Relaxed structures: amorphous In66Si22Ge12 oxide

A learned potential made each cell by melting and quenching, and DFT then relaxed it at 0 K.

A cell of the glass, with its volume free (Ge5In24O62Si8), relaxed in r2SCAN+rVV10:
99
Lattice="10.88 0 0 0 10.88 0 0 0 10.88" pbc="T T T"
Si 4.778 1.302 0.135
In 10.515 3.764 0.062
O 2.597 6 0.314
In 8.516 6.268 0.368
In 1.949 1.296 0.526
O 1.583 8.533 0.64
O 5.186 5.212 0.668
O 9.99 10.372 0.715
O 0.089 5.773 0.866
O 7.467 0.643 1.079
O 8.765 4.218 1.05
O 1.357 3.221 1.28
In 6.497 9.582 1.303
O 4.013 1.441 1.556
Ge 8.95 0.192 1.959
Si 5.15 4.619 2.15
O 1.746 10.745 2.107
Si 1.449 9.098 2.152
O 3.665 4.055 2.422
O 8.369 6.56 2.418
O 5.295 8.402 2.369
O 6.198 3.47 2.591
Si 2.08 3.897 2.636
O 9.474 1.677 2.719
O 0.107 8.464 2.804
In 8.242 3.501 2.939
In 10.596 6.201 2.865
O 8.245 9.783 2.896
O 2.7 8.547 3.107
O 5.476 5.863 3.206
O 1.626 5.327 3.321
In 3.219 0.922 3.429
Si 4.272 8.79 3.535
O 1.84 2.64 3.69
Ge 7.136 6.393 3.666
O 10.022 3.993 3.948
O 4.598 10.324 3.996
In 9.387 8.776 4.396
In 10.575 1.976 4.567
O 7.508 4.955 4.624
O 7.339 7.825 4.579
O 10.776 10.73 4.591
O 4.45 2.195 4.672
O 10.14 6.794 4.724
O 4.332 7.846 4.895
In 5.672 3.951 5.034
In 2.741 6.425 4.974
O 7.168 2.301 5.184
O 2.4 0.615 5.366
O 3.794 4.717 5.429
In 5.612 0.75 5.596
O 7.008 10.182 5.737
In 2.716 2.823 5.804
In 10.363 5.013 5.849
Ge 1.124 10.379 5.818
O 0.606 3.114 6.149
In 6.037 8.367 6.121
O 1.533 8.723 6.107
O 9.275 1.489 6.37
O 1.408 5.958 6.479
O 9.569 9.003 6.466
Si 7.848 2.515 6.694
O 8.893 3.753 7.034
O 6.387 3.701 7.151
In 8.466 10.547 7.191
O 6.275 6.729 7.282
O 0.669 0.341 7.377
O 4.651 1.178 7.39
In 0.151 7.719 7.413
O 9.663 6.184 7.456
In 7.761 5.396 7.677
O 2.888 3.23 7.771
O 7.337 1.459 7.864
In 10.675 2.419 8.014
O 5.724 9.266 8.026
In 2.143 5.084 8.321
In 4.81 3.075 8.499
In 4.283 10.525 8.715
Si 1.024 10.525 8.849
O 2.432 9.8 8.868
O 1.32 6.901 9.045
O 10.755 9.382 9.017
O 0.587 3.998 9.151
O 4.104 5.089 9.211
In 6.29 7.668 9.23
O 8.372 10.341 9.281
O 7.372 5.895 9.64
O 9.407 2.441 9.718
O 0.774 0.933 9.798
In 7.706 1.397 9.97
O 3.518 1.476 9.971
O 5.846 2.367 10.345
O 4.62 7.51 10.344
Ge 9.383 9.26 10.309
Si 4.107 6.008 10.584
O 10.021 7.615 10.571
O 5.294 10.648 10.724
Ge 1.083 6.995 10.788
O 7.662 8.44 10.878

A cell of the glass, with its volume free (Ge4In24O60Si8), relaxed in r2SCAN+rVV10:
96
Lattice="10.8272 0 0 0 10.8272 0 0 0 10.8272" pbc="T T T"
O 0.62 4.479 0.049
Ge 4.913 9.5 0.285
O 7.87 6.605 0.435
O 10.485 7.67 0.394
O 2.457 6.614 0.45
In 10.48 2.744 0.753
O 3.21 9.598 0.809
O 8.905 10.245 0.766
Ge 5.222 3.081 1.013
In 2.408 0.639 1.179
O 6.78 2.349 1.392
O 3.625 2.484 1.446
In 1.482 8.212 1.428
O 0.611 10.173 1.466
In 1.981 4.897 1.593
In 6.209 6.807 1.65
O 5.615 4.736 1.681
O 5.812 8.877 1.701
In 9.541 6.264 1.766
O 9.371 4.155 1.976
Si 9.943 10.573 2.009
O 9.925 1.345 2.335
O 1.231 3.105 2.525
O 0.679 6.36 2.568
In 7.327 3.978 2.783
O 7.798 6.21 3.061
O 2.393 0.572 3.273
O 9.565 9.686 3.339
O 3.184 4.808 3.381
O 5.009 7.083 3.385
O 1.825 8.563 3.501
In 3 2.624 3.66
O 5.163 2.918 3.697
In 10.3 3.134 3.72
In 5.357 9.265 3.736
O 5.822 0.394 3.77
Ge 4.514 5.616 4.248
O 8.363 3.214 4.348
Ge 2.25 10.023 4.368
In 1.525 6.619 4.453
O 7.241 8.838 4.457
Si 5.377 1.628 4.669
Si 8.799 9.291 4.737
O 0.462 4.82 4.893
O 6.032 5.057 4.923
O 3.784 9.52 5.091
In 7.28 6.823 5.174
O 3.861 1.507 5.373
O 3.419 6.299 5.442
O 9.311 7.877 5.368
O 0.511 2.417 5.483
O 1.354 10.428 5.845
O 8.917 10.521 5.801
O 6.362 1.952 5.912
In 7.454 3.698 6.127
Si 0.829 3.883 6.189
O 1.024 7.33 6.257
O 8.282 5.555 6.48
O 2.42 3.89 6.566
In 10.598 0.822 6.734
O 5.927 7.481 6.805
In 3.778 0.012 6.938
In 10.027 6.526 6.93
O 8.933 2.129 6.988
In 7.486 0.654 7.152
In 3.949 7.175 7.234
O 5.752 10.415 7.248
O 10.81 4.56 7.41
In 1.2 8.945 7.522
O 4.7 4.413 7.798
O 3.21 8.967 7.848
Si 3.078 4.366 7.985
O 0.465 2.19 8.237
O 7.095 3.352 8.224
O 10.651 10.228 8.324
O 2.658 5.892 8.381
In 6.435 8.813 8.367
O 2.738 0.799 8.511
In 9.409 3.358 8.619
O 0.005 7.556 8.623
Si 5.888 4.16 8.909
O 8.143 7.663 8.878
O 7.839 10.409 9.028
Si 1.805 1.946 9.101
O 2.615 3.375 9.156
O 9.177 5.289 9.385
O 6.447 5.618 9.359
Si 7.922 6.243 9.67
In 0.942 6.182 9.795
In 9.559 9.111 9.76
O 5.261 8.235 9.968
O 5.225 3.316 10.104
O 9.005 2.185 10.265
O 1.295 1.633 10.633
O 5.471 0.284 10.779
In 7.495 0.843 10.814

A cell of the glass, with its volume free (Ge4In24O60Si8), relaxed in r2SCAN+rVV10:
96
Lattice="10.7111 0 0 0 10.7111 0 0 0 10.7111" pbc="T T T"
In 8.03 0.1 0.026
O 8.694 2.259 0.147
In 4.443 5.015 0.097
Si 4.804 0.94 0.204
In 0.135 5.298 0.235
In 0.081 1.815 0.344
O 0.58 7.438 0.266
O 6.36 4.076 0.472
In 7.513 5.863 0.624
O 6.323 1.25 0.749
O 2.483 5.135 0.742
O 7.072 9.033 0.662
O 4.38 7.114 0.945
O 2.35 9.081 1.166
O 9.782 0.14 1.409
O 3.789 0.619 1.419
In 0.161 9.124 1.647
In 2.218 7.031 1.764
O 9.147 7.893 1.899
In 7.582 2.891 1.988
O 0.752 2.606 2.104
O 8.549 4.812 2.126
Si 7.653 8.498 2.099
O 0.535 5.505 2.236
O 6.859 7.048 2.246
Si 2.973 10.177 2.198
O 4.059 3.563 2.475
In 2.083 4.094 2.591
In 4.992 7.411 2.974
O 1.676 10.664 3.034
O 4.023 9.306 3.148
O 7.284 9.588 3.19
In 9.689 6.202 3.348
O 0.801 7.903 3.337
O 3.388 6.232 3.401
In 10.687 1.248 3.455
O 8.644 1.829 3.46
O 6.428 3.13 3.845
Ge 4.693 2.944 3.978
O 4.101 1.328 4.291
In 8.115 0.074 4.638
O 10.15 10.283 4.56
O 1.485 4.749 4.658
O 8.583 7.23 4.703
O 5.853 7.816 4.824
O 9.685 4.4 4.915
In 1.175 9.18 4.953
In 4.71 10.031 4.973
O 0.864 2.294 5.173
In 7.812 3.589 5.362
O 3.954 3.701 5.42
Si 0.406 3.834 5.449
In 3.192 5.685 5.361
Si 7.157 7.014 5.401
O 6.705 5.422 5.524
O 2.682 10.32 5.719
O 6.375 0.181 5.755
In 2.807 1.646 6.002
O 8.573 1.82 6.125
O 2.244 7.547 6.166
O 8.658 10.053 6.904
O 4.359 6.299 6.968
O 7.387 7.374 7.02
O 4.734 9.136 6.957
O 0.424 4.153 7.069
Ge 3.602 7.891 7.279
Si 8.774 0.921 7.422
O 4.489 1.551 7.479
O 8.011 4.276 7.58
In 6.152 5.539 7.685
In 5.816 0.011 7.83
O 2.448 2.613 7.871
O 0.935 9.52 7.884
In 9.63 5.493 7.951
Ge 8.402 8.659 8.019
O 10.248 1.153 8.067
O 9.756 7.523 8.117
O 5.625 3.607 8.401
Si 4.119 2.808 8.529
O 7.596 1.191 8.562
Ge 1.628 4.062 8.578
O 0.959 5.756 8.835
O 6.93 9.172 8.849
Si 0.156 10.545 8.844
O 3.403 4.383 8.98
O 3.296 7.894 9.009
In 1.153 7.846 9.053
In 7.473 3.235 9.433
O 9.46 9.779 9.404
O 6.049 6.342 9.689
O 0.608 3.48 9.904
O 4.891 10.398 9.862
O 8.961 5.215 9.969
O 1.048 0.312 10.079
O 4.201 2.211 10.082
In 5.28 8.328 10.145

A cell of the glass, with its volume free (Ge5In24O62Si8), relaxed in r2SCAN+rVV10:
99
Lattice="10.9537 0 0 0 10.9537 0 0 0 10.9537" pbc="T T T"
O 8.402 7.049 0.132
In 1.675 8.816 0.192
Ge 10.068 6.466 0.367
Si 7.682 8.49 0.395
O 7.917 4.526 0.487
O 2.21 2.035 0.558
O 3.544 9.535 0.628
O 5.373 6.453 0.711
In 6.341 1.802 0.816
O 5.41 3.66 0.887
O 2.835 4.593 1.02
O 0.103 7.761 0.961
O 8.254 0.909 1.224
Ge 6.361 5.133 1.199
O 0.869 10.661 1.157
In 3.352 0.521 1.353
In 0.902 3.496 1.426
In 5.044 8.401 1.463
O 10.488 5.38 1.73
O 7.288 8.617 1.973
O 5.273 0.537 2.075
O 10.27 2.718 2.538
Si 3.084 5.143 2.535
O 2.519 6.643 2.531
In 8.877 4.242 2.596
O 7.093 5.397 2.836
Si 0.876 10.489 2.792
O 7.314 2.628 3.129
In 0.64 7.143 3.07
O 1.491 9.02 3.124
O 2.192 0.442 3.275
In 8.977 1.226 3.255
O 2.084 4.038 3.309
O 4.531 5.256 3.319
O 4.584 8.724 3.384
O 10.302 10.564 3.382
In 8.401 8.957 3.753
O 9.708 7.384 3.878
In 5.679 0.911 4.019
O 7.534 10.831 4.175
In 6.207 4.088 4.306
In 5.11 7.063 4.425
O 4.745 2.666 4.528
In 3.055 9.608 4.649
O 9.123 4.534 4.794
In 2.805 3.143 5.029
O 1.017 6.217 5.11
O 6.968 8.118 5.133
O 9.417 1.863 5.396
O 4.798 10.585 5.387
O 3.405 7.475 5.55
In 9.983 6.249 5.667
O 6.069 5.822 5.837
O 1.46 9.39 5.891
O 2.497 1.392 6.03
Si 2.392 6.299 6.013
O 3.227 4.901 6.059
O 7.009 3.373 6.194
Ge 8.776 3.42 6.176
In 6.616 10.047 6.268
O 8.667 10.377 6.625
Si 9.494 0.76 6.672
Ge 7.144 7.073 6.804
O 8.872 7.274 6.949
O 0.879 3.204 6.986
O 0.098 0.624 7.069
Si 1.365 1.673 7.134
O 6.091 0.857 7.502
O 9.484 4.471 7.466
O 1.82 6.637 7.548
In 5.432 4.542 7.558
O 6.281 8.441 7.575
O 8.785 1.898 7.682
In 1.76 9.515 7.804
O 6.906 5.946 8.25
O 3.807 9.868 8.317
O 4.221 3.113 8.394
O 4.33 6.227 8.438
In 4.182 0.962 8.462
Ge 7.221 1.739 8.492
O 2.029 1.321 8.593
In 0.361 4.155 8.745
Si 2.761 6.248 8.865
O 6.9 3.341 9.059
In 4.869 8.247 9.085
In 8.281 4.936 9.347
O 2.235 4.832 9.409
O 0.94 9.882 9.565
O 10.227 5.759 9.727
O 9.764 0.798 9.823
O 2.764 7.545 9.836
O 7.222 0.71 9.947
In 0.742 0.984 10.306
O 4.569 1.389 10.526
O 0.076 3.093 10.455
In 3.656 3.384 10.459
O 6.243 8.725 10.6
Si 8.626 0.246 10.733
O 8.74 9.597 10.874

A cell of the glass, with its volume free (Ge4In24O60Si8), relaxed in r2SCAN+rVV10:
96
Lattice="10.8439 0 0 0 10.8439 0 0 0 10.8439" pbc="T T T"
In 8.413 9.989 0.204
In 1.247 9.373 0.291
Si 4.642 9.796 0.313
In 0.91 5.756 0.435
O 5.828 3.326 0.486
O 7.214 5.997 0.512
O 3.082 10.297 0.64
Si 4.21 3.684 0.652
O 5.465 0.28 0.804
Ge 8.836 6.693 0.761
O 8.716 3.777 0.91
O 3.199 2.483 1.007
In 7.014 1.652 1.347
O 5.055 8.598 1.335
O 1.275 7.584 1.377
O 10.668 1.835 1.536
O 8.407 8.224 1.487
O 4.303 4.861 1.81
O 9.993 5.854 1.872
O 1.68 4.693 2.018
O 8.384 0.126 2.132
O 0.198 9.916 2.131
In 3.773 0.861 2.194
In 6.21 5.37 2.3
Ge 10.085 0.476 2.53
Ge 9.041 4.366 2.577
In 1.176 2.928 2.893
O 5.581 1.723 3.042
O 7.616 3.094 2.982
Ge 4.853 8.598 3.099
O 1.975 1.111 3.223
In 0.539 8.053 3.247
O 7.984 5.608 3.331
O 5.849 7.081 3.329
In 2.941 5.579 3.408
O 3.296 7.718 3.439
In 7.772 7.858 3.594
O 4.039 10.159 3.586
O 10.15 3.657 3.788
Si 6.433 2.663 4.039
O 6.347 9.353 4.077
O 10.013 0.785 4.283
O 5.639 4.073 4.347
O 9.581 8.301 4.298
O 1.328 6.497 4.649
O 2.258 3.74 4.65
O 1.172 9.243 4.921
In 2.373 0.1 4.968
O 4.073 5.951 5.215
O 4.109 1.389 5.31
O 7.143 1.959 5.299
In 5.539 10.775 5.336
In 9.225 2.547 5.474
In 2.824 7.864 5.527
In 9.96 9.91 5.569
Si 5.274 4.987 5.669
In 0.963 4.859 5.832
O 6.622 5.742 6.164
O 3.636 9.676 6.261
O 1.354 1.294 6.503
In 3.162 2.662 6.535
O 10.046 4.229 6.562
O 8.372 9.257 6.803
O 4.752 4.06 6.896
O 9.575 1.211 6.956
O 6.197 7.968 7.442
O 6.035 10.578 7.369
O 2.987 7.097 7.464
O 0.107 10.006 7.461
Si 0.179 0.804 7.568
O 2.096 4.174 7.616
Si 6.854 6.496 7.603
Si 7.026 9.357 7.758
O 0.38 7.057 7.95
O 8.42 6.577 7.975
In 3.795 10.342 8.229
O 3.374 1.531 8.428
In 3.819 5.37 8.388
In 9.972 5.16 8.466
In 9.691 8.479 8.493
Si 1.856 7.467 8.603
O 5.965 5.675 8.742
O 8.634 3.653 8.986
O 0.407 1.435 9.076
O 2.034 8.997 9.104
O 7.706 9.197 9.241
In 2.049 2.792 9.432
O 4.849 9.365 9.642
O 2.253 6.386 9.748
O 0.432 4.037 10.043
O 3.68 4.123 10.032
In 7.099 4.381 10.027
O 9.877 6.613 10.194
O 10.246 9.506 10.23
In 9.772 2.451 10.401
O 8.134 1.169 10.506

A cell of the glass, with its volume free (Ge4In24O60Si8), relaxed in r2SCAN+rVV10:
96
Lattice="10.8055 0 0 0 10.8055 0 0 0 10.8055" pbc="T T T"
O 10.34 7.935 0.129
In 8.593 1.934 0.247
In 0.005 5.508 0.205
In 5.08 1.43 0.55
Si 2.595 9.864 0.832
O 4.618 6.398 0.892
O 4.052 3.269 0.972
O 1.999 5.254 0.963
O 6.806 2.465 1.077
O 7.031 8.383 1.248
Si 6.961 9.994 1.263
O 1.233 10.586 1.424
In 2.746 7.164 1.495
In 6.075 4.401 1.603
O 8.486 10.578 1.589
In 10.264 9.126 1.773
O 10.211 5.073 2.09
O 3.411 9.218 2.114
O 5.905 10.69 2.297
O 9.505 2.298 2.423
O 7.484 5.644 2.375
O 1.121 3.05 2.479
In 3.029 4.065 2.681
Ge 7.322 7.318 2.689
Si 10.393 3.627 2.806
O 0.87 7.742 2.789
O 9.012 7.805 3.05
In 1.041 1.092 3.139
O 5.066 3.767 3.281
O 3.231 6.072 3.26
O 10.503 10.368 3.533
In 8.615 0.533 3.571
In 4.876 9.354 3.634
O 6.022 7.678 3.787
In 10.307 6.356 3.911
O 10.165 4.222 4.325
O 2.398 0.06 4.441
In 1.296 9.032 4.378
O 2.812 3.541 4.732
O 7.813 9.791 4.716
O 3.308 8.364 4.825
Ge 3.101 6.603 4.908
O 4.934 0.108 5.12
O 7.931 1.741 5.074
O 0.551 2.033 5.094
In 5.463 4.088 5.207
O 7.475 4.577 5.248
O 1.353 6.35 5.292
O 9.001 6.724 5.715
Si 1.784 2.888 5.764
In 9.409 2.929 5.829
O 4.39 5.823 5.85
Ge 3.387 0.348 5.891
In 6.834 0.195 6.091
O 0.203 8.926 6.07
In 8.851 8.736 6.272
Si 8.098 5.52 6.381
O 5.519 2.63 6.625
O 2.72 1.816 6.663
O 1.174 3.903 6.877
O 6.488 8.743 6.929
O 9.167 4.55 7.238
O 8.857 10.586 7.255
In 1.366 5.966 7.402
In 5.086 7.163 7.356
O 2.896 7.392 7.408
O 3.243 10.252 7.421
O 6.983 5.923 7.504
O 10.015 1.956 7.627
In 1.536 8.957 7.733
O 6.084 0.416 7.992
Ge 5.866 2.152 8.247
Si 9.902 0.46 8.304
O 0.184 7.499 8.374
O 0.673 10.724 8.431
In 0.159 3.326 8.767
O 8.641 8.539 8.769
In 2.695 0.936 8.888
In 6.762 9.394 8.918
O 7.31 2.726 9.017
In 7.924 4.687 9.138
O 4.229 5.487 9.154
O 4.474 2.19 9.325
O 1.173 5.093 9.269
Si 9.759 7.636 9.444
O 5.535 7.686 9.4
O 9.254 6.125 9.711
O 9.371 0.538 9.821
O 1.756 2.491 9.755
In 2.999 4.141 10.157
Si 5.21 6.292 10.201
O 9.604 3.65 10.349
O 6.487 5.295 10.479
O 6.494 10.574 10.62
O 2.268 8.57 10.731
O 3.454 0.177 10.803
